Relaxed structures from a DFT study of the aqueous cleavage of the Si-N bond of Si(NH2)2(OH)-NH2 (a cluster model of silicon nitride) by HF with H3O⁺; 3 further explicit waters, its parts already together

They can include metastable forms and fragments. Learned potentials proposed many of the starting structures.

The reactants' complex (1 F, 17 H, 3 N, 5 O and 1 Si atoms, charge +1, singlet), relaxed in B3LYP-D4 in a continuum of water:
27
pbc="F F F"
N 1.652 -0.419 -1.834
Si 0.85 0.941 -0.941
N 1.097 2.331 -1.832
O 1.365 0.947 0.558
N -0.879 0.395 -0.946
F -0.068 1.268 2.479
O -2.087 2.039 0.967
O 1.158 -2.838 -0.66
O -1.025 -1.114 2.969
O -1.178 -2.026 0.452
H 2.672 -0.283 -1.882
H 1.335 -0.504 -2.812
H 1.137 3.25 -1.394
H 0.965 2.385 -2.841
H -1.448 1.061 -0.357
H -1.025 -0.551 -0.505
H -1.307 0.371 -1.882
H -0.39 -1.592 3.523
H -1.38 1.846 1.636
H -2.043 2.995 0.813
H 0.759 1.083 1.412
H 0.312 -2.65 -0.181
H 1.493 -1.37 -1.375
H 1.802 -3.06 0.03
H -0.638 -0.206 2.844
H -1.985 -2.553 0.35
H -1.142 -1.749 1.41

The products' complex (1 F, 17 H, 3 N, 5 O and 1 Si atoms, charge +1, singlet), relaxed in B3LYP-D4 in a continuum of water:
27
pbc="F F F"
N 2.749 0.095 0.633
Si 0.786 0.262 0.534
N -1.149 0.554 0.449
O 0.671 0.024 2.255
N -1.055 -2.558 -1.557
F 0.974 1.966 0.745
O 0.916 0.465 -1.206
O -0.986 -0.153 -3.003
O -1.928 2.511 2.562
O 0.629 -1.457 0.276
H 3.134 -0.336 -0.211
H 3.21 1.003 0.741
H -1.665 -0.305 0.653
H -1.456 1.259 1.138
H 0.689 0.852 2.752
H -0.399 -2.199 -0.804
H -1.966 -2.796 -1.152
H 3.04 -0.48 1.428
H -0.255 0.112 -2.378
H 1.159 1.373 -1.436
H -1.163 -1.787 -2.255
H -0.584 -0.157 -3.884
H -2.625 3.147 2.335
H -1.154 3.062 2.754
H -0.661 -3.39 -2.008
H 0.548 -1.936 1.112
H -1.461 0.871 -0.473

An intermediate (1 F, 17 H, 3 N, 5 O and 1 Si atoms, charge +1, singlet), relaxed in B3LYP-D4 in a continuum of water:
27
pbc="F F F"
N 1.191 -1.441 0.691
Si -0.452 -1.379 0.192
N -0.053 -2.45 -1.382
O -1.057 -0.225 -0.819
N -0.937 -0.399 1.794
F -1.522 -2.541 0.635
O 2.226 1.142 -0.274
O 0.734 0.917 -2.642
O 0.44 2.24 1.468
O -1.829 2.213 -0.04
H 1.844 -2.102 0.275
H 1.452 -1.257 1.658
H 0.29 -3.39 -1.155
H 0.65 -2.016 -1.99
H -0.443 0.507 1.872
H -1.94 -0.187 1.824
H -0.733 -0.928 2.649
H 0.811 2.965 1.993
H 1.795 1.196 -1.158
H 1.157 1.951 0.844
H -0.89 -2.579 -1.96
H 1.99 0.236 0.032
H 0.02 0.507 -2.104
H -1.058 2.393 0.552
H 0.339 1.721 -3.012
H -2.609 2.264 0.533
H -1.415 0.64 -0.476

An intermediate (1 F, 17 H, 3 N, 5 O and 1 Si atoms, charge +1, singlet), relaxed in B3LYP-D4 in a continuum of water:
27
pbc="F F F"
N 1.501 0.579 0.854
Si -0.192 -0.39 0.847
N 0.525 -1.642 -0.463
O -0.701 0.701 -0.381
N -0.756 0.831 2.273
F 0.471 -1.384 2.063
O 2.79 -0.133 -1.722
O 0.783 1.537 -2.491
O -3.423 -0.207 -0.93
O -1.705 -1.221 0.871
H 2.054 0.379 1.692
H 1.361 1.594 0.823
H 0.695 -2.561 -0.043
H 1.4 -1.358 -0.922
H -0.824 1.804 1.96
H -1.689 0.57 2.606
H -0.143 0.819 3.095
H -4.091 0.346 -0.498
H 2.173 0.516 -2.144
H 3.685 0.203 -1.876
H -0.159 -1.785 -1.212
H 2.104 0.361 0.042
H 0.308 1.298 -3.301
H -1.616 0.568 -0.691
H 0.198 1.238 -1.746
H -2.984 -0.703 -0.196
H -1.766 -1.96 1.492

An intermediate (1 F, 17 H, 3 N, 5 O and 1 Si atoms, charge +1, singlet), relaxed in B3LYP-D4 in a continuum of water:
27
pbc="F F F"
N -0.747 -0.972 1.663
Si 0.404 0.514 1.118
N 0.569 1.008 2.74
O 1.407 -0.641 0.424
N 1.565 1.98 0.531
F -2.804 -0.507 -0.572
O -0.758 1.135 0.094
O 0.407 -2.724 -1.109
O -1.453 -1.263 -2.359
O -0.107 1.073 -2.613
H -1.084 -1.525 0.869
H -1.583 -0.664 2.171
H 1.121 1.806 3.039
H 0.125 0.543 3.526
H -0.318 1.273 -1.673
H 2.502 1.96 0.949
H 1.161 2.893 0.766
H -0.762 -1.86 -1.951
H -1.585 0.622 -0.044
H 1.102 -3.079 -1.685
H -0.528 1.778 -3.128
H -2.212 -0.884 -1.407
H 1.697 1.985 -0.487
H -0.958 -0.437 -2.609
H 0.847 -2.029 -0.566
H 2.246 -0.362 0.031
H -0.252 -1.624 2.281

An intermediate (1 F, 17 H, 3 N, 5 O and 1 Si atoms, charge +1, singlet), relaxed in B3LYP-D4 in a continuum of water:
27
pbc="F F F"
N -0.8 2.183 0.981
Si -0.774 0.527 0.637
N -1.74 0.169 2.312
O -1.873 -0.39 -0.147
N 0.647 -0.496 1.284
F -1.297 -2.231 -1.814
O 0.224 0.848 -0.866
O 2.487 2.121 -0.645
O 0.123 -0.512 -3.018
O 0.54 -2.93 -0.103
H -0.445 2.883 0.337
H -0.421 -1.28 -2.66
H -1.852 -0.836 2.484
H -1.316 0.571 3.157
H -1.644 -1.068 -0.853
H 0.624 -0.714 2.286
H 0.679 -1.422 0.776
H 1.552 -0.044 1.109
H 1.099 1.35 -0.812
H 3.226 1.632 -1.042
H 1.348 -3.153 -0.588
H 2.492 2.984 -1.09
H -2.692 0.547 2.258
H 0.201 0.293 -1.735
H 0.989 -0.884 -3.246
H -0.145 -2.74 -0.804
H -1.231 2.595 1.804

An intermediate (1 F, 17 H, 3 N, 5 O and 1 Si atoms, charge +1, singlet), relaxed in B3LYP-D4 in a continuum of water:
27
pbc="F F F"
N -0.274 1.015 -1.088
Si -1.389 -0.291 -0.471
N -1.223 -1.288 -2.176
O -2.378 -1.575 0.174
N -1.701 0.762 1.171
F -2.767 0.495 -1.132
O 1.166 2.371 0.689
O 1.759 0.058 1.558
O 4.178 -0.614 0.796
O 0.023 -1.119 0.216
H -0.743 1.646 -1.739
H 0.533 1.929 -0.006
H -1.899 -2.054 -2.238
H -0.295 -1.707 -2.285
H -3.314 -1.473 -0.041
H -1.777 1.764 0.978
H -2.566 0.479 1.637
H 0.532 0.64 -1.593
H 2.683 -0.21 1.253
H -0.216 -1.954 0.644
H 0.599 2.873 1.293
H 1.601 1.047 1.298
H 4.206 -0.939 -0.119
H 4.546 -1.339 1.328
H -0.948 0.652 1.855
H 1.039 -0.48 0.988
H -1.375 -0.688 -2.992

An intermediate (1 F, 17 H, 3 N, 5 O and 1 Si atoms, charge +1, singlet), relaxed in B3LYP-D4 in a continuum of water:
27
pbc="F F F"
N -0.078 -2.009 1.557
Si -0.783 -0.648 0.331
N 0.05 -1.344 -1.1
O -2.227 -1.53 0.057
N -1.453 0.881 -0.693
F -1.395 0.134 1.723
O 0.795 0.323 0.675
O 0.885 2.024 2.695
O 2.014 1.536 -1.287
O 0.533 0.326 -3.192
H -0.555 -1.994 2.464
H 0.922 -1.898 1.749
H -0.434 -2.167 -1.459
H 1.015 -1.628 -0.925
H 0.312 -0.348 -2.464
H -1.829 0.576 -1.595
H -2.214 1.354 -0.198
H 1.279 0.79 -0.085
H 0.796 0.945 1.462
H 0.155 1.899 3.323
H 1.041 -0.166 -3.855
H 1.843 2.49 -1.263
H -0.748 1.595 -0.898
H 1.69 1.927 3.228
H 1.534 1.198 -2.089
H -2.944 -1.315 0.669
H -0.204 -2.95 1.172
